Relaxed surfaces of S5Zr8N8Cu (P3m1)

Miller indices refer to the conventional cell with roughly a = 3.6 Å, c = 57.8 Å. A slab's termination, or an adsorbate's site, needn't be the most stable one. Unless it was free, the lattice is the bulk crystal's, which may come from another functional.

A (0001) slab (2 Cu, 16 N, 10 S and 16 Zr atoms), relaxed in r2SCAN with the first 36 atoms held:
44
Lattice="3.6166 0 0 -1.8083 3.1321 0 0 0 70.4656" pbc="T T F"
Zr 0 0 13.454
N 1.808 1.044 13.897
N 0 0 15.63
Zr 1.808 1.044 16.081
S 0 2.088 17.976
Zr 1.808 1.044 19.889
N 0 0 20.327
N 1.808 1.044 22.069
Zr 0 0 22.519
S 0 2.088 24.413
Zr 0 0 26.326
N 1.808 1.044 26.764
N 0 0 28.505
Zr 1.808 1.044 28.956
S 0 2.088 30.849
Zr 1.808 1.044 32.763
N 0 0 33.201
N 1.808 1.044 34.942
Zr 0 0 35.392
S 0 2.088 37.286
Zr 0 0 39.2
N 1.808 1.044 39.637
N 0 0 41.378
Zr 1.808 1.044 41.829
S 0 2.088 43.722
Zr 1.808 1.044 45.637
N 0 0 46.073
N 1.808 1.044 47.814
Zr 0 0 48.268
S 0 2.088 50.156
Zr 0 0 52.076
N 1.808 1.044 52.509
N 0 0 54.25
Zr 1.808 1.044 54.71
S 0 2.088 56.587
Zr 1.808 1.044 58.526
S 1.808 1.044 8.124
Cu 0 2.088 8.695
Cu 1.808 1.044 10.434
S 0 2.088 11.508
N 0 0 58.941
N 1.808 1.044 60.672
Zr 0 0 61.208
S 0 2.088 62.962

A (0001) slab (4 Cu, 32 N, 20 S and 32 Zr atoms), relaxed in r2SCAN with the first 74 atoms held:
88
Lattice="3.6166 0 0 0 6.2641 0 0 0 72.6722" pbc="T T F"
Zr 1.808 1.044 12.093
Zr 0 4.176 12.093
S 0 2.088 13.988
S 1.808 5.22 13.988
Zr 1.808 1.044 15.901
Zr 0 4.176 15.901
N 0 0 16.339
N 1.808 3.132 16.339
N 1.808 1.044 18.081
N 0 4.176 18.081
Zr 0 0 18.531
Zr 1.808 3.132 18.531
S 0 2.088 20.425
S 1.808 5.22 20.425
Zr 0 0 22.338
Zr 1.808 3.132 22.338
N 1.808 1.044 22.776
N 0 4.176 22.776
N 0 0 24.517
N 1.808 3.132 24.517
Zr 1.808 1.044 24.968
Zr 0 4.176 24.968
S 0 2.088 26.861
S 1.808 5.22 26.861
Zr 1.808 1.044 28.775
Zr 0 4.176 28.775
N 0 0 29.213
N 1.808 3.132 29.213
N 1.808 1.044 30.954
N 0 4.176 30.954
Zr 0 0 31.404
Zr 1.808 3.132 31.404
S 0 2.088 33.298
S 1.808 5.22 33.298
Zr 0 0 35.212
Zr 1.808 3.132 35.212
N 1.808 1.044 35.649
N 0 4.176 35.649
N 0 0 37.39
N 1.808 3.132 37.39
Zr 1.808 1.044 37.841
Zr 0 4.176 37.841
S 0 2.088 39.734
S 1.808 5.22 39.734
Zr 1.808 1.044 41.649
Zr 0 4.176 41.649
N 0 0 42.085
N 1.808 3.132 42.085
N 1.808 1.044 43.826
N 0 4.176 43.826
Zr 0 0 44.28
Zr 1.808 3.132 44.28
S 0 2.088 46.168
S 1.808 5.22 46.168
Zr 0 0 48.088
Zr 1.808 3.132 48.088
N 1.808 1.044 48.521
N 0 4.176 48.521
N 0 0 50.262
N 1.808 3.132 50.262
Zr 1.808 1.044 50.722
Zr 0 4.176 50.722
S 0 2.088 52.599
S 1.808 5.22 52.599
Zr 1.808 1.044 54.538
Zr 0 4.176 54.538
N 0 0 54.96
N 1.808 3.132 54.96
N 1.808 1.044 56.695
N 0 4.176 56.695
Zr 0 0 57.205
Zr 1.808 3.132 57.205
S 0 2.088 58.978
S 1.808 5.22 58.978
S 1.808 5.095 7.743
Zr 0 6.126 9.359
Zr 1.808 3.187 9.557
N 1.808 1.13 9.72
N 0 4.103 9.978
N 0 0.009 11.595
N 1.808 3.122 11.703
Cu 0 2.015 61.172
Cu 1.808 5.135 61.194
S 1.808 0.958 62.001
S 0 4.129 62.054
Cu 0 2.955 63.828
Cu 1.808 1.121 64.189
S 0 1.447 65.359

A (0001) slab with H added as an adsorbate (6 Cu, 1 H, 48 N, 30 S and 48 Zr atoms), relaxed in r2SCAN with the first 66 atoms held:
133
Lattice="0 6.2641 0 -5.4249 3.1321 0 0 0 70.4656" pbc="T T F"
S -1.808 1.044 6.86
S -3.617 4.176 6.86
S 0 4.176 6.86
Cu -3.617 2.088 7.428
Cu 0 2.088 7.428
Cu -1.808 5.22 7.428
Cu -1.808 1.044 9.171
Cu -3.617 4.176 9.171
Cu 0 4.176 9.171
S -3.617 2.088 10.238
S 0 2.088 10.238
S -1.808 5.22 10.238
Zr 0 0 12.204
Zr -1.808 3.132 12.204
Zr -3.617 6.264 12.204
N -1.808 1.044 12.647
N -3.617 4.176 12.647
N 0 4.176 12.647
N 0 0 14.38
N -1.808 3.132 14.38
N -3.617 6.264 14.38
Zr -1.808 1.044 14.831
Zr -3.617 4.176 14.831
Zr 0 4.176 14.831
S -3.617 2.088 16.726
S 0 2.088 16.726
S -1.808 5.22 16.726
Zr -1.808 1.044 18.639
Zr -3.617 4.176 18.639
Zr 0 4.176 18.639
N 0 0 19.077
N -1.808 3.132 19.077
N -3.617 6.264 19.077
N -1.808 1.044 20.819
N -3.617 4.176 20.819
N 0 4.176 20.819
Zr 0 0 21.269
Zr -1.808 3.132 21.269
Zr -3.617 6.264 21.269
S -3.617 2.088 23.163
S 0 2.088 23.163
S -1.808 5.22 23.163
Zr 0 0 25.076
Zr -1.808 3.132 25.076
Zr -3.617 6.264 25.076
N -1.808 1.044 25.514
N -3.617 4.176 25.514
N 0 4.176 25.514
N 0 0 27.255
N -1.808 3.132 27.255
N -3.617 6.264 27.255
Zr -1.808 1.044 27.706
Zr -3.617 4.176 27.706
Zr 0 4.176 27.706
S -3.617 2.088 29.599
S 0 2.088 29.599
S -1.808 5.22 29.599
Zr -1.808 1.044 31.513
Zr -3.617 4.176 31.513
Zr 0 4.176 31.513
N 0 0 31.951
N -1.808 3.132 31.951
N -3.617 6.264 31.951
N -1.808 1.044 33.692
N -3.617 4.176 33.692
N 0 4.176 33.692
Zr 0 0 34.143
Zr -1.808 3.132 34.143
Zr -3.617 6.264 34.143
S -3.617 2.088 36.036
S 0 2.088 36.036
S -1.808 5.22 36.036
Zr 0 0 37.952
Zr -1.808 3.132 37.952
Zr -3.617 6.264 37.952
N -1.808 1.044 38.388
N -3.617 4.176 38.388
N 0 4.176 38.388
N 0 0 40.129
N -1.808 3.132 40.129
N -3.617 6.264 40.129
Zr -1.808 1.044 40.583
Zr -3.617 4.176 40.583
Zr 0 4.176 40.583
S -3.617 2.088 42.472
S 0 2.088 42.473
S -1.808 5.22 42.472
Zr -1.808 1.044 44.392
Zr -3.617 4.176 44.392
Zr 0 4.176 44.392
N 0 0 44.826
N -1.809 3.132 44.826
N -3.616 6.264 44.826
N -1.808 1.044 46.568
N -3.617 4.176 46.568
N 0 4.176 46.568
Zr 0 0 47.024
Zr -1.809 3.132 47.024
Zr -3.616 6.264 47.024
S -3.617 2.088 48.909
S 0 2.088 48.911
S -1.808 5.22 48.909
Zr 0 0.001 50.835
Zr -1.808 3.132 50.835
Zr -3.617 6.264 50.835
N -3.615 4.175 51.265
N 0 4.178 51.265
N -1.81 7.307 51.265
N 0 0.004 53.005
N -1.805 3.13 53.005
N -3.62 6.262 53.005
Zr -3.614 4.175 53.468
Zr 0 4.179 53.468
Zr -1.811 7.307 53.468
S -3.617 2.088 55.334
S -1.808 5.22 55.334
S 0 2.088 55.351
Zr -1.797 1.051 57.288
Zr -3.628 4.183 57.288
Zr 0 4.163 57.288
N -1.835 3.147 57.697
N 0 6.233 57.697
N -3.59 6.279 57.697
N -1.762 1.071 59.432
N 0 4.123 59.432
N -3.663 4.203 59.432
Zr -1.873 3.169 59.964
Zr 0 6.19 59.964
Zr -3.552 6.301 59.964
S -3.617 2.088 61.708
S 0 2.088 61.7
S -1.808 5.22 61.708
H 0 2.088 63.041

A (0001) slab with H added as an adsorbate (6 Cu, 1 H, 48 N, 30 S and 48 Zr atoms), relaxed in r2SCAN with the first 66 atoms held:
133
Lattice="0 6.2641 0 -5.4249 3.1321 0 0 0 70.4656" pbc="T T F"
S -1.808 1.044 6.86
S -3.617 4.176 6.86
S 0 4.176 6.86
Cu -3.617 2.088 7.428
Cu 0 2.088 7.428
Cu -1.808 5.22 7.428
Cu -1.808 1.044 9.171
Cu -3.617 4.176 9.171
Cu 0 4.176 9.171
S -3.617 2.088 10.238
S 0 2.088 10.238
S -1.808 5.22 10.238
Zr 0 0 12.204
Zr -1.808 3.132 12.204
Zr -3.617 6.264 12.204
N -1.808 1.044 12.647
N -3.617 4.176 12.647
N 0 4.176 12.647
N 0 0 14.38
N -1.808 3.132 14.38
N -3.617 6.264 14.38
Zr -1.808 1.044 14.831
Zr -3.617 4.176 14.831
Zr 0 4.176 14.831
S -3.617 2.088 16.726
S 0 2.088 16.726
S -1.808 5.22 16.726
Zr -1.808 1.044 18.639
Zr -3.617 4.176 18.639
Zr 0 4.176 18.639
N 0 0 19.077
N -1.808 3.132 19.077
N -3.617 6.264 19.077
N -1.808 1.044 20.819
N -3.617 4.176 20.819
N 0 4.176 20.819
Zr 0 0 21.269
Zr -1.808 3.132 21.269
Zr -3.617 6.264 21.269
S -3.617 2.088 23.163
S 0 2.088 23.163
S -1.808 5.22 23.163
Zr 0 0 25.076
Zr -1.808 3.132 25.076
Zr -3.617 6.264 25.076
N -1.808 1.044 25.514
N -3.617 4.176 25.514
N 0 4.176 25.514
N 0 0 27.255
N -1.808 3.132 27.255
N -3.617 6.264 27.255
Zr -1.808 1.044 27.706
Zr -3.617 4.176 27.706
Zr 0 4.176 27.706
S -3.617 2.088 29.599
S 0 2.088 29.599
S -1.808 5.22 29.599
Zr -1.808 1.044 31.513
Zr -3.617 4.176 31.513
Zr 0 4.176 31.513
N 0 0 31.951
N -1.808 3.132 31.951
N -3.617 6.264 31.951
N -1.808 1.044 33.692
N -3.617 4.176 33.692
N 0 4.176 33.692
Zr 0 0 34.142
Zr -1.808 3.132 34.142
Zr -3.617 6.264 34.142
S -3.616 2.088 36.035
S 0.001 2.088 36.035
S -1.808 5.22 36.035
Zr -5.424 3.133 37.949
Zr -1.807 3.133 37.949
Zr -3.616 6.265 37.949
N -1.807 1.045 38.386
N -3.616 4.177 38.386
N -5.424 7.309 38.386
N -5.424 3.133 40.127
N -1.807 3.133 40.127
N -3.615 6.265 40.127
Zr -1.807 1.045 40.579
Zr -3.615 4.177 40.579
Zr -5.424 7.309 40.579
S -3.615 2.089 42.468
S -5.423 5.221 42.468
S -1.807 5.221 42.469
Zr -1.806 1.045 44.386
Zr -3.614 4.177 44.386
Zr -5.423 7.309 44.386
N -5.422 3.133 44.821
N -1.806 3.133 44.821
N -3.614 6.266 44.821
N -1.806 1.045 46.562
N -3.614 4.178 46.562
N -5.423 7.31 46.562
Zr -5.422 3.134 47.017
Zr -1.806 3.133 47.017
Zr -3.614 6.266 47.017
S -3.614 2.09 48.902
S -5.422 5.222 48.902
S -1.805 5.222 48.904
Zr -5.422 3.134 50.825
Zr -1.805 3.135 50.825
Zr -3.612 6.266 50.825
N -1.804 1.048 51.257
N -3.615 4.177 51.257
N -5.419 7.309 51.257
N -5.424 3.133 52.998
N -1.804 3.138 52.997
N -3.61 6.265 52.997
Zr -1.805 1.049 53.458
Zr -3.615 4.177 53.458
Zr -5.418 7.308 53.458
S -3.611 2.09 55.328
S -5.42 5.223 55.328
S -1.805 5.222 55.344
Zr -3.6 4.186 57.28
Zr -0.004 4.183 57.275
Zr -1.804 7.301 57.275
N -5.396 3.149 57.686
N -1.803 3.11 57.689
N -3.633 6.279 57.689
N -3.575 4.201 59.433
N -0.033 4.203 59.42
N -1.803 7.266 59.421
Zr -5.381 3.158 59.921
Zr -3.653 6.3 59.95
Zr -1.796 3.083 59.952
S -5.423 5.219 61.689
S -3.627 8.357 61.69
S -2.007 5.09 61.852
H -0.897 5.664 62.383

A (0001) slab with OH added as an adsorbate (6 Cu, 1 H, 48 N, 1 O, 30 S and 48 Zr atoms), relaxed in r2SCAN with the first 66 atoms held:
134
Lattice="0 6.2641 0 -5.4249 3.1321 0 0 0 70.4656" pbc="T T F"
S -1.808 1.044 6.86
S -3.617 4.176 6.86
S 0 4.176 6.86
Cu -3.617 2.088 7.428
Cu 0 2.088 7.428
Cu -1.808 5.22 7.428
Cu -1.808 1.044 9.171
Cu -3.617 4.176 9.171
Cu 0 4.176 9.171
S -3.617 2.088 10.238
S 0 2.088 10.238
S -1.808 5.22 10.238
Zr 0 0 12.204
Zr -1.808 3.132 12.204
Zr -3.617 6.264 12.204
N -1.808 1.044 12.647
N -3.617 4.176 12.647
N 0 4.176 12.647
N 0 0 14.38
N -1.808 3.132 14.38
N -3.617 6.264 14.38
Zr -1.808 1.044 14.831
Zr -3.617 4.176 14.831
Zr 0 4.176 14.831
S -3.617 2.088 16.726
S 0 2.088 16.726
S -1.808 5.22 16.726
Zr -1.808 1.044 18.639
Zr -3.617 4.176 18.639
Zr 0 4.176 18.639
N 0 0 19.077
N -1.808 3.132 19.077
N -3.617 6.264 19.077
N -1.808 1.044 20.819
N -3.617 4.176 20.819
N 0 4.176 20.819
Zr 0 0 21.269
Zr -1.808 3.132 21.269
Zr -3.617 6.264 21.269
S -3.617 2.088 23.163
S 0 2.088 23.163
S -1.808 5.22 23.163
Zr 0 0 25.076
Zr -1.808 3.132 25.076
Zr -3.617 6.264 25.076
N -1.808 1.044 25.514
N -3.617 4.176 25.514
N 0 4.176 25.514
N 0 0 27.255
N -1.808 3.132 27.255
N -3.617 6.264 27.255
Zr -1.808 1.044 27.706
Zr -3.617 4.176 27.706
Zr 0 4.176 27.706
S -3.617 2.088 29.599
S 0 2.088 29.599
S -1.808 5.22 29.599
Zr -1.808 1.044 31.513
Zr -3.617 4.176 31.513
Zr 0 4.176 31.513
N 0 0 31.951
N -1.808 3.132 31.951
N -3.617 6.264 31.951
N -1.808 1.044 33.692
N -3.617 4.176 33.692
N 0 4.176 33.692
Zr 0 0 34.136
Zr -1.808 3.132 34.136
Zr -3.617 6.264 34.136
S -3.617 2.094 36.039
S 0 2.094 36.039
S -1.808 5.226 36.039
Zr 0 0.012 37.943
Zr -1.808 3.144 37.943
Zr -3.617 6.276 37.943
N -1.808 1.056 38.386
N -3.617 4.188 38.386
N 0 4.188 38.386
N 0 0.014 40.128
N -1.808 3.146 40.128
N -3.617 6.278 40.128
Zr -1.808 1.058 40.572
Zr -3.617 4.19 40.572
Zr 0 4.19 40.572
S -3.617 2.108 42.475
S 0 2.108 42.475
S -1.808 5.24 42.474
Zr -1.808 1.069 44.378
Zr -3.617 4.201 44.378
Zr 0 4.201 44.378
N 0 0.025 44.822
N -1.808 3.158 44.822
N -3.616 6.289 44.822
N -1.808 1.072 46.563
N -3.617 4.202 46.563
N -5.424 7.334 46.563
Zr -0.001 0.026 47.007
Zr -1.808 3.16 47.007
Zr -3.616 6.29 47.007
S -3.617 2.119 48.912
S 0 2.119 48.912
S -1.808 5.251 48.908
Zr -5.423 3.169 50.814
Zr -1.808 3.166 50.813
Zr -3.618 6.301 50.814
N -1.808 1.075 51.257
N -3.612 4.215 51.258
N -0.004 4.215 51.258
N -5.418 3.173 52.999
N -1.808 3.162 52.998
N -3.623 6.305 52.999
Zr -1.808 1.074 53.442
Zr -3.61 4.217 53.443
Zr -0.006 4.217 53.443
S -1.808 5.258 55.324
S -3.616 2.13 55.357
S -0.001 2.13 55.357
Zr -1.808 1.106 57.241
Zr -3.635 4.21 57.255
Zr -5.406 7.342 57.255
N -1.808 3.229 57.701
N -3.583 6.281 57.687
N -0.034 6.281 57.687
N -1.808 1.15 59.39
N -3.676 4.184 59.453
N -5.366 7.316 59.453
Zr -1.808 3.225 59.871
Zr -3.55 6.276 59.862
Zr -0.067 6.276 59.862
O -1.808 5.287 61.053
S -0.034 1.868 61.845
S -3.582 8.132 61.845
H -1.808 5.22 62.014
S -1.808 2.52 62.762

A (0001) slab (6 Cu, 48 N, 30 S and 48 Zr atoms), relaxed in r2SCAN with the first 66 atoms held:
132
Lattice="0 6.2641 0 -5.4249 3.1321 0 0 0 70.4656" pbc="T T F"
S -3.617 2.088 6.251
S 0 2.088 6.251
S -1.808 5.22 6.251
Zr 0 0 8.005
Zr -1.808 3.132 8.005
Zr -3.617 6.264 8.005
N -1.808 1.044 8.541
N -3.617 4.176 8.541
N 0 4.176 8.541
N 0 0 10.268
N -1.808 3.132 10.268
N -3.617 6.264 10.268
Zr -1.808 1.044 10.689
Zr -3.617 4.176 10.689
Zr 0 4.176 10.689
S -3.617 2.088 12.629
S 0 2.088 12.629
S -1.808 5.22 12.629
Zr -1.808 1.044 14.506
Zr -3.617 4.176 14.506
Zr 0 4.176 14.506
N 0 0 14.965
N -1.808 3.132 14.965
N -3.617 6.264 14.965
N -1.808 1.044 16.706
N -3.617 4.176 16.706
N 0 4.176 16.706
Zr 0 0 17.139
Zr -1.808 3.132 17.139
Zr -3.617 6.264 17.139
S -3.617 2.088 19.06
S 0 2.088 19.06
S -1.808 5.22 19.06
Zr 0 0 20.948
Zr -1.808 3.132 20.948
Zr -3.617 6.264 20.948
N -1.808 1.044 21.401
N -3.617 4.176 21.401
N 0 4.176 21.401
N 0 0 23.142
N -1.808 3.132 23.142
N -3.617 6.264 23.142
Zr -1.808 1.044 23.579
Zr -3.617 4.176 23.579
Zr 0 4.176 23.579
S -3.617 2.088 25.494
S 0 2.088 25.494
S -1.808 5.22 25.494
Zr -1.808 1.044 27.386
Zr -3.617 4.176 27.386
Zr 0 4.176 27.386
N 0 0 27.837
N -1.808 3.132 27.837
N -3.617 6.264 27.837
N -1.808 1.044 29.579
N -3.617 4.176 29.579
N 0 4.176 29.579
Zr 0 0 30.016
Zr -1.808 3.132 30.016
Zr -3.617 6.264 30.016
S -3.617 2.088 31.93
S 0 2.088 31.93
S -1.808 5.22 31.93
Zr 0 0 33.823
Zr -1.808 3.132 33.823
Zr -3.617 6.264 33.823
N -1.808 1.044 34.273
N -3.617 4.176 34.273
N 0 4.176 34.273
N 0 0 36.014
N -1.808 3.132 36.014
N -3.617 6.264 36.014
Zr -1.808 1.044 36.453
Zr -3.617 4.176 36.453
Zr 0 4.176 36.453
S -3.617 2.088 38.363
S 0 2.088 38.363
S -1.808 5.22 38.363
Zr -1.808 1.044 40.259
Zr -3.617 4.176 40.259
Zr 0 4.176 40.259
N 0 0 40.707
N -1.808 3.132 40.707
N -3.617 6.264 40.707
N -1.808 1.044 42.448
N -3.617 4.176 42.448
N 0 4.176 42.448
Zr 0 0 42.888
Zr -1.809 3.132 42.888
Zr -3.617 6.264 42.888
S -3.617 2.088 44.797
S 0 2.088 44.798
S -1.809 5.22 44.797
Zr 0 0 46.694
Zr -1.808 3.132 46.694
Zr -3.617 6.264 46.694
N -3.616 4.176 47.142
N 0 4.177 47.142
N -1.809 7.308 47.142
N 0 0.001 48.883
N -1.808 3.131 48.883
N -3.618 6.263 48.883
Zr -3.616 4.175 49.323
Zr -0.001 4.177 49.323
Zr -1.81 7.307 49.323
S -3.617 2.088 51.23
S -0.001 2.088 51.236
S -1.809 5.22 51.23
Zr -1.806 1.046 53.129
Zr -3.62 4.178 53.13
Zr -0.001 4.172 53.129
N -1.815 3.136 53.578
N -3.61 6.268 53.578
N -0.001 6.256 53.578
N -1.799 1.049 55.312
N -3.627 4.181 55.312
N 0 4.165 55.312
Zr -1.819 3.138 55.754
Zr -3.607 6.27 55.753
Zr -0.001 6.252 55.753
S -3.617 2.088 57.697
S -0.002 2.088 57.716
S -1.809 5.22 57.696
Cu -3.574 4.152 58.748
Cu -0.001 4.224 58.746
Cu -1.851 7.284 58.746
Cu -0.001 2.088 60.198
S -1.755 1.073 61.03
S -3.671 4.207 61.032
S -5.424 7.246 61.03
Cu -3.616 2.088 61.153
Cu -1.808 5.219 61.156
